Relaxed crystal structures

RbKP3 (Fmmm), relaxed in r2SCAN+rVV10:
{"group": "Fmmm", "cell": {"a": 8.503, "b": 9.412, "c": 14.843}, "sites": [["Rb", "8f", 0.25, 0.25, 0.25], ["K", "8h", 0, 0.2299, 0], ["P", "8i", 0, 0, 0.355], ["P", "16n", 0.2198, 0, 0.4274]]}

KCuP3 (Fmmm), relaxed in r2SCAN+rVV10:
{"group": "Fmmm", "cell": {"a": 7.49, "b": 10.594, "c": 12.894}, "sites": [["Cu", "8i", 0, 0, 0.166], ["K", "8h", 0, 0.2543, 0], ["P", "8i", 0, 0, 0.3344], ["P", "16n", 0.2459, 0, 0.4171]]}

K2NbP2 (Ibam), relaxed in r2SCAN+rVV10:
{"group": "Ibam", "cell": {"a": 7.143, "b": 13.033, "c": 6.329}, "sites": [["K", "8j", 0.1453, 0.3463, 0], ["Nb", "4a", 0, 0, 0.25], ["P", "8j", 0.1876, 0.0982, 0]]}

K2WP2 (Ibam), relaxed in r2SCAN+rVV10:
{"group": "Ibam", "cell": {"a": 7.128, "b": 13.057, "c": 5.958}, "sites": [["K", "8j", 0.15, 0.3459, 0], ["W", "4a", 0, 0, 0.25], ["P", "8j", 0.1848, 0.0965, 0]]}

K4TiWP4 (I222), relaxed in r2SCAN+rVV10:
{"group": "I222", "cell": {"a": 7.068, "b": 13.013, "c": 6.167}, "sites": [["W", "2a", 0, 0, 0], ["Ti", "2c", 0, 0, 0.5], ["P", "8k", 0.1841, 0.0979, 0.2361], ["K", "8k", 0.1489, 0.3473, 0.2439]]}

K4HfWP4 (I222), relaxed in r2SCAN+rVV10:
{"group": "I222", "cell": {"a": 7.144, "b": 13.004, "c": 6.326}, "sites": [["W", "2a", 0, 0, 0], ["Hf", "2c", 0, 0, 0.5], ["P", "8k", 0.1872, 0.0986, 0.2305], ["K", "8k", 0.1436, 0.3465, 0.2498]]}

K4WGeP4 (I222), relaxed in r2SCAN+rVV10:
{"group": "I222", "cell": {"a": 6.824, "b": 12.874, "c": 6.631}, "sites": [["W", "2a", 0, 0, 0], ["Ge", "2c", 0, 0, 0.5], ["P", "8k", 0.178, 0.0959, 0.2309], ["K", "8k", 0.1581, 0.3502, 0.2317]]}

RbKAsP2 (Fmmm), relaxed in r2SCAN+rVV10:
{"group": "Fmmm", "cell": {"a": 8.677, "b": 9.542, "c": 14.901}, "sites": [["Rb", "8f", 0.25, 0.25, 0.25], ["K", "8h", 0, 0.2319, 0], ["As", "8i", 0, 0, 0.3501], ["P", "16n", 0.2262, 0, 0.4279]]}

CsKAsP2 (Fmmm), relaxed in r2SCAN+rVV10:
{"group": "Fmmm", "cell": {"a": 8.653, "b": 9.677, "c": 15.76}, "sites": [["Cs", "8f", 0.25, 0.25, 0.25], ["K", "8h", 0, 0.2336, 0], ["As", "8i", 0, 0, 0.3595], ["P", "16n", 0.2277, 0, 0.4319]]}

K2AsP2 (Fmmm), relaxed in r2SCAN+rVV10:
{"group": "Fmmm", "cell": {"a": 8.693, "b": 9.415, "c": 14.15}, "sites": [["K", "8f", 0.25, 0.25, 0.25], ["K", "8h", 0, 0.2299, 0], ["As", "8i", 0, 0, 0.3408], ["P", "16n", 0.2249, 0, 0.4241]]}

KNaAsP2 (Fmmm), relaxed in r2SCAN+rVV10:
{"group": "Fmmm", "cell": {"a": 9.079, "b": 8.978, "c": 12.151}, "sites": [["Na", "8f", 0.25, 0.25, 0.25], ["K", "8h", 0, 0.2173, 0], ["As", "8i", 0, 0, 0.3106], ["P", "16n", 0.213, 0, 0.4118]]}

KBaSiP2 (Fmmm), relaxed in r2SCAN:
{"group": "Fmmm", "cell": {"a": 8.65, "b": 9.18, "c": 15.399}, "sites": [["K", "8f", 0.25, 0.25, 0.25], ["Ba", "8h", 0, 0.2338, 0], ["Si", "8i", 0, 0, 0.35], ["P", "16n", 0.221, 0, 0.4286]]}

Ba2BP2 (C2/m), relaxed in r2SCAN:
{"group": "I2/m", "cell": {"a": 11.645, "b": 4.697, "c": 11.729, "beta": 96.22}, "sites": [["B", "4i", 0.9754, 0, 0.0689], ["P", "4i", 0.0811, 0, 0.2081], ["P", "4i", 0.8139, 0, 0.0976], ["Ba", "4i", 0.7147, 0, 0.5905], ["Ba", "4i", 0.4094, 0, 0.7709]]}

KBaGeP2 (Fmmm), relaxed in r2SCAN:
{"group": "Fmmm", "cell": {"a": 8.726, "b": 9.213, "c": 15.331}, "sites": [["K", "8f", 0.25, 0.25, 0.25], ["Ba", "8h", 0, 0.2356, 0], ["Ge", "8i", 0, 0, 0.3449], ["P", "16n", 0.2254, 0, 0.4286]]}

KSrGeP2 (Fmmm), relaxed in r2SCAN:
{"group": "Fmmm", "cell": {"a": 8.289, "b": 8.836, "c": 15.669}, "sites": [["K", "8f", 0.25, 0.25, 0.25], ["Sr", "8h", 0, 0.242, 0], ["Ge", "8i", 0, 0, 0.3493], ["P", "16n", 0.2376, 0, 0.43]]}

NaBaSiP2 (Fmmm), relaxed in r2SCAN:
{"group": "Fmmm", "cell": {"a": 8.743, "b": 8.96, "c": 13.278}, "sites": [["Na", "8f", 0.25, 0.25, 0.25], ["Ba", "8h", 0, 0.2289, 0], ["Si", "8i", 0, 0, 0.322], ["P", "16n", 0.2171, 0, 0.4169]]}

KBaGeP2 (Fmmm), relaxed in r2SCAN+rVV10:
{"group": "Fmmm", "cell": {"a": 8.692, "b": 9.155, "c": 15.063}, "sites": [["K", "8f", 0.25, 0.25, 0.25], ["Ba", "8h", 0, 0.2348, 0], ["Ge", "8i", 0, 0, 0.3421], ["P", "16n", 0.2261, 0, 0.4273]]}
